Relaxed structures: La2Pt8NiPd

Biaxial strain was applied to La2Pt8NiPd in the (10-10) plane. Positive strain is tensile. The atoms and the rest of the lattice relaxed, so that the only stress is the imposed one.

La2Pt8NiPd (P6/mmm), -2% biaxial strain in the (10-10) plane, relaxed in r2SCAN:
{"group": "Cmmm", "cell": {"a": 5.285, "b": 9.537, "c": 16.957}, "sites": [["La", "2a", 0, 0, 0], ["La", "2d", 0, 0, 0.5], ["La", "4k", 0, 0, 0.2525], ["Ni", "4j", 0, 0.3358, 0.5], ["Pd", "4i", 0, 0.3348, 0], ["Pt", "4l", 0, 0.5, 0.1283], ["Pt", "4l", 0, 0.5, 0.3844], ["Pt", "8m", 0.25, 0.25, 0.1278], ["Pt", "8m", 0.25, 0.25, 0.3852], ["Pt", "8n", 0, 0.3335, 0.2561]]}

La2Pt8NiPd (P6/mmm), -2% biaxial strain in the (10-10) plane, relaxed in PBEsol:
{"group": "Cmmm", "cell": {"a": 5.246, "b": 9.459, "c": 16.848}, "sites": [["La", "2a", 0, 0, 0], ["La", "2d", 0, 0, 0.5], ["La", "4k", 0, 0, 0.2527], ["Ni", "4j", 0, 0.336, 0.5], ["Pd", "4i", 0, 0.3348, 0], ["Pt", "4l", 0, 0.5, 0.1281], ["Pt", "4l", 0, 0.5, 0.3838], ["Pt", "8m", 0.25, 0.25, 0.1275], ["Pt", "8m", 0.25, 0.25, 0.3848], ["Pt", "8n", 0, 0.3333, 0.2557]]}

La2Pt8NiPd (P6/mmm), -1% biaxial strain in the (10-10) plane, relaxed in r2SCAN:
{"group": "Cmmm", "cell": {"a": 5.339, "b": 9.435, "c": 17.13}, "sites": [["La", "2a", 0, 0, 0], ["La", "2d", 0, 0, 0.5], ["La", "4k", 0, 0, 0.2523], ["Ni", "4j", 0, 0.3344, 0.5], ["Pd", "4i", 0, 0.3339, 0], ["Pt", "4l", 0, 0.5, 0.1283], ["Pt", "4l", 0, 0.5, 0.3846], ["Pt", "8m", 0.25, 0.25, 0.128], ["Pt", "8m", 0.25, 0.25, 0.385], ["Pt", "8n", 0, 0.3333, 0.2561]]}

La2Pt8NiPd (P6/mmm), -1% biaxial strain in the (10-10) plane, relaxed in PBEsol:
{"group": "Cmmm", "cell": {"a": 5.299, "b": 9.361, "c": 17.02}, "sites": [["La", "2a", 0, 0, 0], ["La", "2d", 0, 0, 0.5], ["La", "4k", 0, 0, 0.2525], ["Ni", "4j", 0, 0.3344, 0.5], ["Pd", "4i", 0, 0.334, 0], ["Pt", "4l", 0, 0.5, 0.128], ["Pt", "4l", 0, 0.5, 0.384], ["Pt", "8m", 0.25, 0.25, 0.1277], ["Pt", "8m", 0.25, 0.25, 0.3845], ["Pt", "8n", 0, 0.3333, 0.2557]]}

La2Pt8NiPd (P6/mmm), +1% biaxial strain in the (10-10) plane, relaxed in r2SCAN:
{"group": "Cmmm", "cell": {"a": 5.447, "b": 9.253, "c": 17.476}, "sites": [["La", "2a", 0, 0, 0], ["La", "2d", 0, 0, 0.5], ["La", "4k", 0, 0, 0.252], ["Ni", "4j", 0, 0.3325, 0.5], ["Pd", "4i", 0, 0.3329, 0], ["Pt", "4l", 0, 0.5, 0.1283], ["Pt", "4l", 0, 0.5, 0.3852], ["Pt", "8m", 0.25, 0.25, 0.1286], ["Pt", "8m", 0.25, 0.25, 0.3849], ["Pt", "8n", 0, 0.3335, 0.2564]]}

La2Pt8NiPd (P6/mmm), +1% biaxial strain in the (10-10) plane, relaxed in PBEsol:
{"group": "Cmmm", "cell": {"a": 5.406, "b": 9.187, "c": 17.363}, "sites": [["La", "2a", 0, 0, 0], ["La", "2d", 0, 0, 0.5], ["La", "4k", 0, 0, 0.2522], ["Ni", "4j", 0, 0.3326, 0.5], ["Pd", "4i", 0, 0.3329, 0], ["Pt", "4l", 0, 0.5, 0.1279], ["Pt", "4l", 0, 0.5, 0.3845], ["Pt", "8m", 0.25, 0.25, 0.1282], ["Pt", "8m", 0.25, 0.25, 0.3841], ["Pt", "8n", 0, 0.3335, 0.2559]]}

La2Pt8NiPd (P6/mmm), +2% biaxial strain in the (10-10) plane, relaxed in r2SCAN:
{"group": "Cmmm", "cell": {"a": 5.501, "b": 9.169, "c": 17.649}, "sites": [["La", "2a", 0, 0, 0], ["La", "2d", 0, 0, 0.5], ["La", "4k", 0, 0, 0.2519], ["Ni", "4j", 0, 0.3321, 0.5], ["Pd", "4i", 0, 0.3326, 0], ["Pt", "4l", 0, 0.5, 0.1283], ["Pt", "4l", 0, 0.5, 0.3855], ["Pt", "8m", 0.25, 0.25, 0.129], ["Pt", "8m", 0.25, 0.25, 0.385], ["Pt", "8n", 0, 0.3339, 0.2567]]}

La2Pt8NiPd (P6/mmm), +2% biaxial strain in the (10-10) plane, relaxed in PBEsol:
{"group": "Cmmm", "cell": {"a": 5.46, "b": 9.108, "c": 17.535}, "sites": [["La", "2a", 0, 0, 0], ["La", "2d", 0, 0, 0.5], ["La", "4k", 0, 0, 0.2521], ["Ni", "4j", 0, 0.3322, 0.5], ["Pd", "4i", 0, 0.3327, 0], ["Pt", "4l", 0, 0.5, 0.1279], ["Pt", "4l", 0, 0.5, 0.3847], ["Pt", "8m", 0.25, 0.25, 0.1286], ["Pt", "8m", 0.25, 0.25, 0.3841], ["Pt", "8n", 0, 0.3339, 0.256]]}

La2Pt8NiPd (P6/mmm), +2% biaxial strain in the (10-10) plane, other dimensions held, relaxed in r2SCAN:
{"group": "Cmmm", "cell": {"a": 5.501, "b": 9.341, "c": 17.649}, "sites": [["La", "2a", 0, 0, 0], ["La", "2d", 0, 0, 0.5], ["La", "4k", 0, 0, 0.2516], ["Ni", "4j", 0, 0.3327, 0.5], ["Pd", "4i", 0, 0.333, 0], ["Pt", "4l", 0, 0.5, 0.1287], ["Pt", "4l", 0, 0.5, 0.3852], ["Pt", "8m", 0.25, 0.25, 0.129], ["Pt", "8m", 0.25, 0.25, 0.385], ["Pt", "8n", 0, 0.3335, 0.2567]]}

La2Pt8NiPd (P6/mmm), +2% biaxial strain in the (10-10) plane, other dimensions held, relaxed in PBEsol:
{"group": "Cmmm", "cell": {"a": 5.46, "b": 9.271, "c": 17.535}, "sites": [["La", "2a", 0, 0, 0], ["La", "2d", 0, 0, 0.5], ["La", "4k", 0, 0, 0.2519], ["Ni", "4j", 0, 0.3327, 0.5], ["Pd", "4i", 0, 0.333, 0], ["Pt", "4l", 0, 0.5, 0.1283], ["Pt", "4l", 0, 0.5, 0.3845], ["Pt", "8m", 0.25, 0.25, 0.1286], ["Pt", "8m", 0.25, 0.25, 0.3842], ["Pt", "8n", 0, 0.3336, 0.256]]}
